Relaxed point defects in Pr3NbO4Cl6 (P63/m)

Each is one defect in a periodic cell, named by the atoms that it adds and removes. Nearby atoms may have rearranged, and its site needn't be the most stable one. Unless it was free, the lattice is the bulk crystal's, which may come from another functional.

Cl in place of one Nb atom (Cl37Nb5O24Pr18, charge -1, atomic moments summing to 0.8 μB), loosely relaxed in r2SCAN:
84
Lattice="0 0 11.9356 12.83 0 0 6.415 11.1111 0" pbc="T T T"
Cl 12.732 7.802 0.691
O 10.951 7.553 0.814
O 14.167 8.781 0.882
Cl 7.593 0.713 0.952
Pr 4.374 1.316 0.975
Cl 12.456 2.593 1.048
Pr 9.534 3.132 0.988
O 6.52 3.543 0.98
Cl 3.458 4.098 0.983
O 13.631 5.383 0.999
Cl 8.354 6.191 1.003
Pr 5.294 6.814 1.013
Cl 16.965 9.541 1.057
Cl 8.968 9.918 1.053
Pr 13.915 4.359 2.88
Cl 10.221 1.145 3.019
Cl 2.266 1.593 2.967
O 5.222 2.237 2.996
O 8.318 3.463 2.989
Nb 6.425 3.708 2.95
Cl 10.914 4.976 2.969
O 5.712 5.463 2.952
Cl 15.895 6.961 2.988
Pr 9.947 7.913 2.96
Cl 6.685 8.353 2.976
Pr 14.745 9.726 3.006
Cl 11.643 10.415 2.955
O 12.693 7.762 3.054
O 13.54 5.674 4.87
Cl 8.344 6.178 4.933
Pr 5.314 6.755 4.938
Nb 12.832 7.43 4.858
Cl 16.983 9.505 4.913
Cl 8.97 9.936 4.913
Cl 7.558 0.775 4.996
Pr 4.332 1.304 4.985
Cl 12.517 2.832 5.031
Pr 9.549 3.159 4.972
O 6.46 3.632 4.966
Cl 3.32 4.162 5.015
O 10.949 7.644 5.111
O 14.046 8.885 5.123
Cl 10.344 1.146 6.926
Cl 2.224 1.609 6.904
Nb 6.419 3.692 6.93
O 5.73 5.467 6.857
O 5.234 2.206 7.021
O 8.295 3.406 7.019
Pr 13.83 4.618 6.983
Cl 10.842 4.973 6.988
Cl 15.976 6.988 7.005
O 12.929 7.142 7.017
Pr 9.586 8 6.964
Cl 6.649 8.331 6.967
Pr 14.997 9.923 6.985
Cl 11.629 10.278 7.001
Nb 12.823 7.435 8.849
Pr 4.208 1.243 8.937
Cl 12.572 2.778 8.873
O 6.315 3.972 8.945
Cl 3.242 4.13 8.932
O 14.025 8.914 8.937
Cl 17.052 9.525 8.935
Cl 8.826 10 8.924
Cl 7.599 0.841 8.956
Pr 9.663 3.111 8.953
Cl 8.364 6.189 8.97
Pr 5.384 6.494 8.959
O 10.947 7.73 8.969
O 13.484 5.71 9.175
Cl 10.352 1.131 10.932
O 5.217 2.233 10.857
O 8.305 3.394 10.871
Nb 6.426 3.697 10.916
Cl 15.984 6.997 10.905
Pr 9.579 8.026 10.911
Cl 6.637 8.363 10.926
Pr 15.003 9.87 10.878
Cl 11.55 10.372 10.905
Cl 2.215 1.552 11.009
Cl 10.902 4.912 10.957
Pr 13.882 4.32 11.092
O 5.752 5.469 11.072
O 12.81 7.725 11.084

Cl in place of one Nb atom (Cl37Nb5O24Pr18, charge -3, atomic moments summing to 0.8 μB), loosely relaxed in r2SCAN:
84
Lattice="0 0 11.9356 12.83 0 0 6.415 11.1111 0" pbc="T T T"
O 10.946 7.746 0.812
Cl 12.568 8.562 0.765
Pr 4.273 1.243 0.943
O 14.313 8.683 0.865
Cl 7.484 0.643 0.951
Cl 12.509 2.743 0.966
Pr 9.414 3.157 0.994
O 6.739 3.649 0.967
Cl 3.512 4.116 0.977
Cl 8.365 6.236 1.036
Pr 5.293 6.81 1.029
Cl 16.982 9.5 1.103
Cl 8.938 9.988 1.058
O 13.708 5.546 1.163
O 5.245 2.254 2.847
Cl 10.219 1.208 2.913
Nb 6.431 3.729 2.866
Pr 13.928 4.384 2.893
Cl 10.903 4.94 2.941
Cl 2.309 1.597 3.032
O 5.729 5.475 2.996
Pr 10.013 7.899 2.967
Cl 6.704 8.364 2.977
O 8.295 3.462 3.087
Cl 15.934 6.919 3.053
Pr 14.552 9.509 3.065
Cl 11.57 10.482 3.11
O 12.742 7.823 3.27
Cl 12.49 2.669 4.917
Cl 16.953 9.56 4.871
Cl 7.621 0.734 4.985
Pr 4.51 1.482 4.973
Pr 9.621 3.123 4.966
O 6.28 3.423 4.955
Cl 3.335 4.174 5.009
O 13.532 5.58 5.042
Cl 8.271 6.054 5.014
Pr 5.332 6.867 4.956
O 10.865 7.376 4.99
Cl 9 9.799 4.969
Nb 12.812 7.327 5.079
O 14.099 8.784 5.243
Cl 2.227 1.517 6.811
O 5.719 5.47 6.813
Cl 10.372 1.121 6.936
Nb 6.43 3.714 6.86
Pr 13.905 4.193 6.924
O 8.294 3.374 6.991
Cl 10.914 4.845 6.975
Cl 16.002 7.025 7.016
O 12.376 7.633 6.994
Pr 9.912 7.947 6.995
Cl 6.625 8.335 6.99
Pr 14.979 9.887 7.025
Cl 11.6 10.476 6.971
O 5.218 2.289 7.127
O 13.523 5.651 8.593
Pr 4.106 1.277 8.949
Pr 9.679 3.059 8.939
O 6.324 4.035 8.933
Cl 8.387 6.198 8.906
Pr 5.432 6.508 8.928
Cl 8.797 9.984 8.868
Cl 7.637 0.841 8.97
Cl 12.572 2.707 9.004
Cl 3.242 4.112 8.964
Nb 12.842 7.388 8.993
O 14.047 8.91 8.965
Cl 17.081 9.573 8.957
O 10.932 7.733 9.134
Cl 11.458 10.433 10.727
O 8.291 3.352 10.807
Nb 6.425 3.712 10.837
O 13.032 6.949 10.761
Cl 16.083 6.992 10.846
O 5.222 2.258 10.892
Pr 9.551 8.04 10.924
Cl 6.627 8.369 10.927
Pr 15.044 9.825 10.903
Cl 10.32 1.127 11.02
Cl 2.196 1.602 11.004
Cl 10.794 4.892 10.951
Pr 13.766 4.775 11.097
O 5.792 5.486 11.081

Pr in place of one O atom (Cl36Nb6O23Pr19, charge +1), loosely relaxed in r2SCAN:
84
Lattice="0 0 11.9356 12.83 0 0 6.415 11.1111 0" pbc="T T T"
Pr 11.19 5.445 0.467
Cl 12.365 2.832 0.843
O 13.513 5.474 0.945
Cl 8.553 6.378 0.92
O 13.923 9.073 0.927
Cl 7.411 0.733 1.007
Pr 4.39 1.259 1.019
O 6.819 3.703 1.02
Cl 3.489 4.136 1.04
Pr 5.272 6.871 0.998
Cl 16.932 9.505 1.045
Pr 9.168 2.823 1.071
Cl 9.1 9.93 1.09
Nb 12.991 7.411 1.263
Cl 15.619 6.938 2.816
Cl 10.333 1.008 2.948
Cl 2.237 1.615 2.864
O 5.697 5.522 2.855
O 5.269 2.292 3.016
Nb 6.438 3.771 3.017
Pr 14.005 4.289 3.018
Cl 6.61 8.369 2.985
Pr 14.84 9.865 3.03
O 12.41 7.449 3.104
Pr 9.99 8 3.097
Cl 11.709 10.395 3.07
O 8.289 3.337 3.197
Cl 10.857 4.842 3.151
Cl 12.687 2.606 4.924
Cl 3.31 4.151 4.944
O 13.48 5.577 4.938
O 13.884 8.826 4.933
Cl 8.876 10.106 4.851
Pr 4.288 1.284 4.982
Pr 9.724 2.877 5.03
O 6.335 4.064 4.984
Cl 8.356 6.316 4.98
Pr 5.45 6.6 4.984
Cl 16.822 9.341 4.962
Cl 7.609 0.757 5.065
Nb 12.743 7.331 5.178
O 10.891 7.742 5.263
O 5.307 2.305 6.84
Cl 10.993 4.766 6.779
Cl 10.451 0.94 6.936
O 8.356 3.369 6.941
Cl 6.495 8.551 6.874
Cl 2.334 1.707 7.027
Nb 6.501 3.776 6.958
Pr 13.905 4.455 7.008
Cl 15.978 6.857 6.951
Pr 9.383 8.257 6.959
Pr 14.666 9.504 7.035
Cl 11.582 10.393 6.982
O 5.842 5.554 7.111
O 13.04 7.39 7.072
O 10.868 7.905 8.768
Cl 7.605 0.69 8.877
Pr 4.572 1.491 8.942
Pr 9.675 2.812 8.866
Cl 3.453 4.207 8.918
Cl 8.144 6.516 8.925
Cl 16.877 9.459 8.94
Cl 12.669 2.677 9.027
O 6.393 3.533 8.956
Pr 5.319 6.882 8.985
Cl 8.784 10.196 8.967
O 13.609 5.61 9.08
Nb 12.639 7.301 9.215
O 13.877 8.735 9.197
Cl 10.714 5.176 9.828
O 8.408 3.438 10.825
Pr 9.667 8.307 10.776
Nb 6.528 3.788 10.928
Pr 14.26 4.273 10.92
Cl 11.636 10.438 10.859
Cl 10.293 1.022 10.998
Cl 2.364 1.593 10.976
O 5.806 5.539 10.97
Cl 15.848 6.947 11.015
Cl 6.623 8.538 11.031
Pr 14.88 9.888 10.972
O 5.323 2.325 11.064
O 12.245 7.394 11.154

Pr in place of one O atom (Cl36Nb6O23Pr19, charge +3), loosely relaxed in r2SCAN:
84
Lattice="0 0 11.9356 12.83 0 0 6.415 11.1111 0" pbc="T T T"
Cl 8.866 0.364 0.993
Pr 3.432 1.38 0.994
Pr 6.657 1.706 0.988
Cl 12.869 2.753 0.994
Pr 9.987 3.066 0.993
Cl 3.165 4.215 0.995
O 13.401 5.74 0.995
Cl 8.235 6.148 0.995
Pr 5.372 6.891 0.995
Nb 12.755 7.506 0.998
O 10.861 7.772 0.994
O 14.05 8.907 0.997
Cl 17.191 9.366 0.998
Cl 8.627 9.962 0.997
O 8.083 3.151 2.489
O 5.156 2.447 2.666
Cl 11.675 10.618 2.705
O 5.634 5.544 2.886
Pr 13.893 4.522 3.024
Cl 10.914 4.963 2.964
Cl 15.917 6.893 2.999
O 12.909 7.639 3.002
Pr 9.529 7.986 2.957
Nb 6.421 3.878 3.146
Pr 14.907 9.512 3.077
Cl 10.733 1.352 3.164
Cl 6.7 8.386 3.151
Cl 2.05 1.691 3.315
Cl 8.134 5.686 4.618
Cl 7.793 0.738 4.767
O 10.825 7.645 4.834
Pr 4.433 1.402 4.919
Cl 3.372 4.247 4.927
Cl 9.054 10.035 4.937
Pr 9.673 3.1 5.001
O 6.276 3.281 4.979
O 13.523 5.756 5.029
Pr 5.285 6.755 5.016
Nb 12.735 7.457 4.999
Cl 17.059 9.476 5.004
Cl 12.593 2.934 5.111
O 13.983 8.878 5.151
Cl 10.447 1.169 6.968
Cl 2.315 1.679 6.963
O 5.159 2.187 6.964
O 8.269 3.256 6.96
Nb 6.418 3.611 6.96
Pr 14.071 4.429 6.964
Cl 10.692 5.017 6.964
O 5.743 5.388 6.963
Cl 15.914 7.001 6.963
O 12.387 7.504 6.964
Pr 9.913 8.127 6.964
Cl 6.905 8.177 6.96
Pr 14.992 10.001 6.963
Cl 11.759 10.435 6.961
Cl 12.59 2.937 8.816
O 13.984 8.878 8.774
Pr 9.66 3.103 8.93
O 6.292 3.283 8.942
O 13.525 5.758 8.898
Pr 5.288 6.759 8.91
Nb 12.737 7.458 8.932
Cl 17.059 9.476 8.922
Pr 4.432 1.399 9.005
Cl 3.376 4.247 8.999
Cl 9.053 10.036 8.987
O 10.827 7.649 9.095
Cl 7.789 0.735 9.162
Cl 8.138 5.701 9.303
Cl 2.048 1.69 10.608
Cl 10.732 1.351 10.759
Nb 6.419 3.88 10.775
Cl 6.698 8.391 10.778
Pr 13.893 4.521 10.902
Cl 15.919 6.892 10.927
O 12.914 7.641 10.926
Pr 14.908 9.509 10.851
Cl 10.914 4.966 10.961
O 5.636 5.547 11.038
Pr 9.526 7.986 10.969
O 5.153 2.447 11.249
Cl 11.673 10.617 11.221
O 8.089 3.155 11.422

Pr in place of one O atom (Cl36Nb6O23Pr19, charge +5), loosely relaxed in r2SCAN:
84
Lattice="0 0 11.9356 12.83 0 0 6.415 11.1111 0" pbc="T T T"
Cl 7.389 0.708 0.995
Pr 4.342 1.255 0.995
Pr 9.074 2.78 0.995
Cl 12.186 2.917 0.994
O 6.792 3.741 0.995
Cl 3.444 4.052 0.995
O 13.657 5.342 0.994
Pr 11.328 5.594 0.994
Cl 8.693 6.516 0.994
Pr 5.315 6.864 0.994
Nb 13.675 7.393 0.994
O 14.271 9.145 0.994
Cl 17.116 9.582 0.995
Cl 8.923 9.991 0.996
O 12.468 7.315 2.444
Cl 15.696 6.978 2.757
O 5.266 2.283 2.946
O 5.732 5.559 2.888
Cl 10.397 1.097 2.985
Cl 2.236 1.504 2.968
Nb 6.43 3.772 3.004
Cl 6.577 8.503 3.035
Pr 15.084 10.017 3.044
Cl 11.558 10.32 3.015
O 8.298 3.357 3.126
Pr 14.086 4.135 3.058
Pr 9.375 8.407 3.258
Cl 10.891 4.904 3.478
O 13.509 5.672 4.824
O 13.911 8.797 4.768
Cl 3.343 4.194 4.948
Cl 8.287 6.298 4.945
O 10.899 7.765 4.933
Cl 7.572 0.747 5.008
Pr 4.411 1.321 4.98
O 6.337 3.843 4.972
Pr 5.359 6.66 4.996
Nb 12.744 7.376 5.005
Cl 16.917 9.38 5.038
Cl 12.65 2.662 5.054
Pr 9.633 2.926 5.055
Cl 8.783 10.15 5.204
Cl 10.332 0.937 6.963
Cl 2.357 1.768 6.963
O 5.326 2.216 6.961
O 8.316 3.379 6.962
Nb 6.453 3.734 6.961
Pr 13.911 4.428 6.963
Cl 10.923 4.943 6.962
O 5.737 5.509 6.964
Cl 15.846 6.894 6.962
O 12.857 7.417 6.965
Pr 9.565 7.985 6.963
Cl 6.612 8.379 6.962
Pr 14.774 9.7 6.962
Cl 11.669 10.279 6.963
Cl 8.782 10.15 8.721
Cl 7.571 0.747 8.917
Pr 4.414 1.323 8.944
Cl 12.65 2.662 8.87
Pr 9.632 2.927 8.87
Pr 5.358 6.662 8.929
Nb 12.744 7.376 8.926
Cl 16.917 9.381 8.887
O 6.338 3.838 8.953
Cl 3.343 4.194 8.977
Cl 8.286 6.299 8.981
O 10.899 7.765 8.994
O 13.51 5.672 9.101
O 13.912 8.798 9.157
Cl 10.891 4.905 10.445
Pr 9.374 8.409 10.668
O 8.298 3.358 10.8
Cl 10.397 1.097 10.939
Nb 6.43 3.772 10.918
Pr 14.086 4.134 10.867
Cl 6.576 8.505 10.891
Pr 15.085 10.017 10.881
Cl 11.557 10.321 10.91
Cl 2.237 1.504 10.956
O 5.266 2.283 10.981
O 5.732 5.559 11.036
Cl 15.698 6.979 11.166
O 12.472 7.314 11.476

Pr in place of one O atom (Cl36Nb6O23Pr19, charge +2, atomic moments summing to 0.8 μB), loosely relaxed in r2SCAN:
84
Lattice="0 0 11.9356 12.83 0 0 6.415 11.1111 0" pbc="T T T"
Pr 11.148 5.431 0.496
Cl 12.323 2.848 0.817
Cl 8.609 6.403 0.913
Cl 7.379 0.706 1.009
Pr 4.377 1.253 1.017
O 6.814 3.702 1.025
Cl 3.457 4.13 1.032
O 13.48 5.468 0.951
Pr 5.253 6.874 0.998
O 13.926 9.075 0.951
Cl 16.945 9.514 1.046
Pr 9.115 2.767 1.087
Cl 9.119 9.91 1.087
Nb 13.059 7.409 1.253
O 5.681 5.522 2.848
Cl 15.607 6.941 2.805
Cl 2.224 1.6 2.874
Cl 10.341 1.007 2.958
O 5.256 2.3 3.012
Nb 6.428 3.773 3.02
Pr 13.998 4.275 3.03
Cl 6.614 8.359 2.968
O 12.444 7.464 3.082
Pr 10.014 8.019 3.109
Pr 14.868 9.892 3.058
Cl 11.717 10.4 3.072
O 8.282 3.328 3.2
Cl 10.87 4.857 3.153
Cl 8.88 10.084 4.849
Cl 12.692 2.613 4.943
Cl 3.31 4.146 4.946
O 13.486 5.584 4.937
O 13.907 8.836 4.94
Pr 4.287 1.276 4.987
Pr 9.722 2.887 5.036
O 6.341 4.067 4.984
Cl 8.356 6.331 4.954
Pr 5.446 6.605 4.984
Cl 16.853 9.348 4.966
Cl 7.612 0.764 5.069
Nb 12.77 7.342 5.177
O 10.916 7.744 5.251
O 5.306 2.307 6.842
Cl 10.995 4.773 6.8
Cl 10.426 0.931 6.941
O 8.351 3.371 6.942
Pr 9.398 8.238 6.949
Cl 6.505 8.53 6.876
Cl 2.34 1.711 7.037
Nb 6.495 3.778 6.953
Pr 13.9 4.442 6.997
Cl 15.974 6.867 6.953
Pr 14.695 9.546 7.026
Cl 11.582 10.397 6.985
O 5.833 5.553 7.11
O 13.039 7.394 7.076
O 10.884 7.895 8.777
Cl 7.595 0.693 8.898
Pr 4.585 1.489 8.942
Pr 9.657 2.813 8.863
Cl 3.448 4.217 8.924
Cl 8.155 6.499 8.921
Cl 16.894 9.453 8.947
Cl 8.744 10.193 8.917
Cl 12.679 2.675 9.015
O 6.393 3.543 8.962
Pr 5.316 6.875 8.98
O 13.578 5.628 9.079
Nb 12.664 7.325 9.203
O 13.875 8.757 9.197
Cl 10.727 5.159 9.86
Pr 9.602 8.342 10.721
O 8.413 3.436 10.847
Cl 11.615 10.425 10.849
Nb 6.527 3.787 10.928
Pr 14.247 4.265 10.899
Cl 10.291 1.013 11.001
Cl 2.356 1.587 10.955
O 5.807 5.542 10.98
Cl 15.821 6.95 11.029
Cl 6.633 8.536 11.022
Pr 14.911 9.896 10.972
O 5.318 2.329 11.071
O 12.286 7.331 11.154

Pr in place of one O atom (Cl36Nb6O23Pr19, charge +4, atomic moments summing to 0.8 μB), loosely relaxed in r2SCAN:
84
Lattice="0 0 11.9356 12.83 0 0 6.415 11.1111 0" pbc="T T T"
Pr 11.305 5.613 0.727
Cl 12.195 2.905 0.786
Cl 8.652 6.456 0.894
Cl 7.386 0.775 1.027
Pr 4.372 1.237 1.029
O 6.795 3.794 1.036
Cl 3.448 4.06 1.026
O 13.628 5.346 0.978
Pr 5.297 6.857 0.999
O 14.082 9.167 1.047
Cl 9.042 9.952 1.029
Pr 9.105 2.849 1.089
Nb 13.58 7.356 1.104
Cl 17.025 9.524 1.075
O 11.957 7.427 2.167
Cl 15.489 6.954 2.772
Cl 2.205 1.505 2.915
O 5.636 5.557 2.884
Cl 10.391 1.092 2.969
O 5.247 2.302 3.023
Nb 6.396 3.789 2.997
Cl 6.706 8.377 2.985
Pr 14.013 4.132 3.052
Pr 9.705 8.184 3.132
Pr 14.975 10.031 3.08
Cl 11.656 10.363 3.068
O 8.24 3.326 3.212
Cl 10.882 4.765 3.232
O 13.451 5.627 4.846
O 13.885 8.779 4.818
Cl 3.296 4.147 4.944
Pr 4.307 1.238 4.995
O 6.331 4.088 4.993
Cl 8.381 6.289 4.961
Pr 5.462 6.592 5.034
O 10.958 7.725 5.035
Cl 16.887 9.336 4.981
Cl 8.844 10.066 5.02
Cl 7.595 0.764 5.077
Cl 12.673 2.613 5.053
Pr 9.688 2.912 5.069
Nb 12.784 7.34 5.275
O 5.332 2.265 6.841
Nb 6.478 3.766 6.928
Cl 10.97 4.89 6.879
Cl 15.916 6.879 6.932
Pr 9.533 8.072 6.95
Cl 6.584 8.454 6.911
Cl 10.37 0.931 6.963
Cl 2.372 1.74 7.042
O 8.338 3.39 6.968
Pr 13.913 4.413 6.988
Pr 14.727 9.613 7.006
Cl 11.644 10.321 6.981
O 5.79 5.53 7.126
O 12.975 7.417 7.111
Cl 8.732 10.169 8.715
Cl 7.59 0.711 8.911
Cl 12.668 2.648 8.937
Pr 9.642 2.861 8.887
O 10.906 7.827 8.917
Cl 16.884 9.445 8.931
Pr 4.61 1.484 8.951
O 6.341 3.545 8.967
Cl 3.424 4.235 8.954
Cl 8.2 6.399 8.958
Pr 5.302 6.849 8.965
O 13.571 5.64 9.072
O 13.908 8.773 9.18
Nb 12.714 7.331 9.276
Cl 10.832 5.054 10.141
Pr 9.381 8.447 10.635
Cl 2.349 1.52 10.918
O 8.366 3.434 10.853
Nb 6.488 3.796 10.904
Pr 14.193 4.152 10.859
Cl 11.595 10.365 10.875
Cl 10.295 1.047 11.002
O 5.773 5.569 10.976
Cl 6.564 8.579 10.962
Pr 14.959 9.97 10.959
O 5.321 2.316 11.092
Cl 15.734 6.981 11.169
O 12.552 7.296 11.263

Pr in place of one Cl atom (Cl35Nb6O24Pr19, charge +2), loosely relaxed in r2SCAN:
84
Lattice="0 0 11.9356 12.83 0 0 6.415 11.1111 0" pbc="T T T"
Cl 7.685 0.71 1.025
O 5.937 3.365 1.045
O 13.731 5.549 0.958
Cl 8.332 6.258 1.039
Nb 12.923 7.32 0.953
O 11.043 7.675 1.041
O 14.074 8.803 0.962
Cl 17.112 9.625 1.027
Cl 9.101 10.114 1.033
Pr 4.847 0.987 1.081
Cl 12.397 2.77 1.08
Pr 9.603 3.031 1.106
Pr 5.576 7.063 1.052
Cl 2.672 2.684 1.974
O 5.782 5.511 2.947
Cl 16.039 6.918 2.873
O 8.156 3.403 2.964
Nb 6.285 3.657 2.964
Cl 10.764 4.961 3.038
O 12.925 7.069 2.992
Pr 9.702 8.009 2.998
Pr 15.001 9.813 3.006
Cl 10.282 1.075 3.088
O 5.277 1.98 3.128
Pr 13.657 4.598 3.09
Cl 6.788 8.529 3.111
Cl 11.869 10.091 3.055
Cl 12.544 2.658 4.895
O 14.088 8.816 4.892
Cl 9.044 10.134 4.877
Cl 7.553 0.727 5.032
Pr 9.533 3.095 4.991
O 6.182 3.608 5.001
Cl 3.161 4.002 4.965
Cl 8.315 6.196 4.975
Pr 5.387 6.746 4.981
Nb 12.832 7.399 4.963
O 10.957 7.712 4.989
Cl 17.024 9.476 5.006
Pr 4.512 1.272 5.148
O 13.451 5.627 5.193
O 8.242 3.438 6.882
Nb 6.365 3.732 6.935
Cl 10.833 4.964 6.938
Cl 6.747 8.454 6.939
Cl 10.186 1.115 6.982
Cl 2.197 1.526 7.025
Pr 13.845 4.159 6.96
O 5.778 5.541 7.006
Cl 16.006 6.983 6.97
O 12.936 7.663 6.967
Pr 9.643 7.998 6.966
Pr 14.846 9.699 6.982
Cl 11.631 10.288 7.035
O 5.201 2.218 7.148
O 13.462 5.59 8.785
Cl 12.276 2.697 8.864
Cl 3.446 4.29 8.917
Nb 12.843 7.391 8.889
O 10.962 7.695 8.936
Cl 17.057 9.509 8.939
Cl 7.541 0.73 9.011
Pr 4.227 1.143 8.981
Pr 9.3 3.096 8.97
O 6.636 3.708 8.961
Cl 8.314 6.257 8.987
Pr 5.413 6.839 8.969
Cl 8.922 9.972 9.038
O 14.09 8.804 9.109
Cl 2.037 2.011 10.775
Pr 13.247 4.475 10.835
Cl 10.316 1.136 10.92
O 5.037 2.208 10.883
Nb 6.416 3.676 10.866
O 12.761 7.047 10.933
Cl 6.8 8.516 10.933
Pr 15.056 9.887 10.944
Cl 11.797 10.174 10.898
Cl 10.56 4.968 10.968
Pr 9.762 7.983 10.97
O 5.699 5.516 11.079
Cl 16.034 6.981 11.063
O 8.257 3.316 11.222
Pr 3.765 4.123 11.739

Pr in place of one Cl atom (Cl35Nb6O24Pr19, charge +4), relaxed in r2SCAN:
84
Lattice="0 0 11.9356 12.83 0 0 6.415 11.1111 0" pbc="T T T"
Pr 12.749 0.046 0.995
Cl 7.718 0.72 0.996
Pr 4.307 1.322 0.994
Pr 9.216 3.27 0.994
O 6.609 3.683 0.994
Cl 3.361 4.198 0.994
O 13.408 5.466 0.996
Cl 8.306 6.227 0.994
Pr 5.326 6.596 0.994
Nb 12.779 7.293 0.996
O 10.94 7.703 0.994
O 13.965 8.772 0.992
Cl 16.88 9.463 0.997
Cl 8.988 10.042 0.995
Cl 10.781 1.344 2.66
Cl 1.77 1.667 2.651
Cl 6.643 8.586 2.812
O 5.122 2.247 2.935
Cl 10.922 4.867 2.898
Nb 6.389 3.698 3.031
O 5.795 5.504 3.019
Cl 15.982 6.949 3.014
O 12.984 7.266 3.004
Pr 9.624 7.981 2.999
Pr 14.699 9.684 3.021
Cl 11.691 10.305 2.955
O 8.267 3.378 3.12
Pr 13.946 4.653 3.112
Cl 16.976 9.594 4.826
Cl 7.763 0.799 4.877
Cl 3.29 4.054 4.93
O 10.913 7.674 4.852
Cl 8.969 10.029 4.905
Pr 4.434 1.28 5.01
Cl 12.61 2.78 4.962
Pr 9.684 3.133 5.003
O 6.286 3.593 4.983
Cl 8.291 6.249 4.956
Pr 5.371 6.828 5.016
Nb 12.79 7.408 5.03
O 13.972 8.88 5.093
O 13.564 5.684 5.158
Cl 10.437 1.158 6.962
Cl 2.309 1.519 6.962
O 5.299 2.17 6.961
O 8.311 3.443 6.963
Nb 6.439 3.721 6.96
Pr 13.998 4.208 6.963
Cl 10.889 4.927 6.962
O 5.751 5.504 6.963
Cl 15.992 7.063 6.962
O 12.422 7.49 6.963
Pr 9.83 8.017 6.963
Cl 6.66 8.478 6.962
Pr 15.042 9.954 6.962
Cl 11.716 10.369 6.963
O 13.564 5.685 8.765
O 13.973 8.881 8.834
Pr 4.436 1.282 8.913
Pr 9.685 3.133 8.921
O 6.283 3.59 8.94
Pr 5.371 6.829 8.908
Nb 12.791 7.409 8.899
Cl 7.762 0.8 9.046
Cl 12.61 2.78 8.964
Cl 3.289 4.054 8.996
Cl 8.291 6.25 8.969
Cl 8.969 10.029 9.021
O 10.914 7.674 9.073
Cl 16.977 9.595 9.098
O 8.267 3.378 10.804
Pr 13.945 4.656 10.814
Nb 6.388 3.698 10.89
O 5.794 5.505 10.905
Cl 15.982 6.952 10.91
O 12.983 7.258 10.921
Pr 9.625 7.982 10.926
Pr 14.704 9.69 10.904
O 5.122 2.247 10.99
Cl 10.922 4.864 11.028
Cl 11.692 10.305 10.969
Cl 6.643 8.587 11.113
Cl 10.776 1.338 11.261
Cl 1.768 1.667 11.276

Pr in place of one Cl atom (Cl35Nb6O24Pr19, charge +3, atomic moments summing to 0.9 μB), loosely relaxed in r2SCAN:
84
Lattice="0 0 11.9356 12.83 0 0 6.415 11.1111 0" pbc="T T T"
Pr 3.55 4.287 0.06
O 13.979 5.422 0.838
Nb 13.025 7.236 0.917
O 14.075 8.773 0.921
Cl 7.659 0.752 1.006
Cl 8.374 6.248 1.01
O 11.156 7.62 1.002
Cl 17.115 9.662 1.037
Cl 9.119 10.074 1.012
Pr 4.803 1.028 1.088
Cl 12.39 2.781 1.055
Pr 9.642 2.997 1.097
O 5.603 3.536 1.103
Pr 5.663 7.137 1.107
Cl 2.621 2.578 2.11
Cl 16.084 6.874 2.791
O 8.131 3.394 2.909
O 5.83 5.549 2.944
O 12.992 6.951 2.932
Cl 10.755 4.932 3.022
Pr 9.75 8.003 2.963
Pr 14.994 9.829 2.983
Cl 11.902 10.067 3.009
Cl 10.287 1.081 3.08
O 5.337 1.972 3.133
Nb 6.287 3.687 3.053
Pr 13.64 4.55 3.083
Cl 6.837 8.561 3.137
O 14.104 8.783 4.837
Cl 12.549 2.616 4.873
Nb 12.851 7.372 4.934
Cl 9.077 10.131 4.859
Cl 7.555 0.727 5.024
Pr 9.532 3.084 4.988
O 6.161 3.696 5.006
Cl 3.159 4.018 4.964
Cl 8.342 6.202 4.985
Pr 5.407 6.734 5
O 10.986 7.694 4.959
Cl 17.014 9.458 4.973
Pr 4.516 1.281 5.152
O 13.432 5.596 5.179
O 8.219 3.412 6.87
Pr 13.846 4.114 6.93
Cl 10.834 4.889 6.934
O 12.962 7.677 6.928
Pr 9.627 8.053 6.947
Cl 6.736 8.454 6.945
Cl 10.19 1.11 6.961
Cl 2.207 1.513 7.042
Nb 6.371 3.756 7.046
O 5.719 5.549 7.031
Cl 15.994 6.978 6.969
Pr 14.835 9.676 6.954
Cl 11.638 10.32 7.053
O 5.151 2.27 7.153
O 13.399 5.571 8.707
Cl 12.318 2.604 8.834
Nb 12.848 7.391 8.845
Pr 9.316 3.073 8.922
O 10.98 7.711 8.918
Cl 17.042 9.511 8.919
Cl 7.531 0.759 8.998
Pr 4.225 1.219 9.013
O 6.642 3.757 9.008
Cl 8.321 6.273 8.966
Pr 5.381 6.81 8.986
Cl 3.332 4.332 9.079
O 14.087 8.798 9.109
Cl 8.942 10.012 9.068
Pr 13.141 4.458 10.725
Cl 10.333 1.143 10.901
Cl 2.057 2.07 10.941
O 4.966 2.341 10.946
Cl 10.513 4.957 10.925
O 12.813 6.949 10.9
Cl 6.801 8.478 10.907
Pr 15.059 9.917 10.918
Cl 11.817 10.227 10.9
Nb 6.457 3.669 10.985
Pr 9.793 8.005 10.956
O 5.548 5.428 11.148
Cl 16.096 7.061 11.11
O 8.261 3.283 11.189
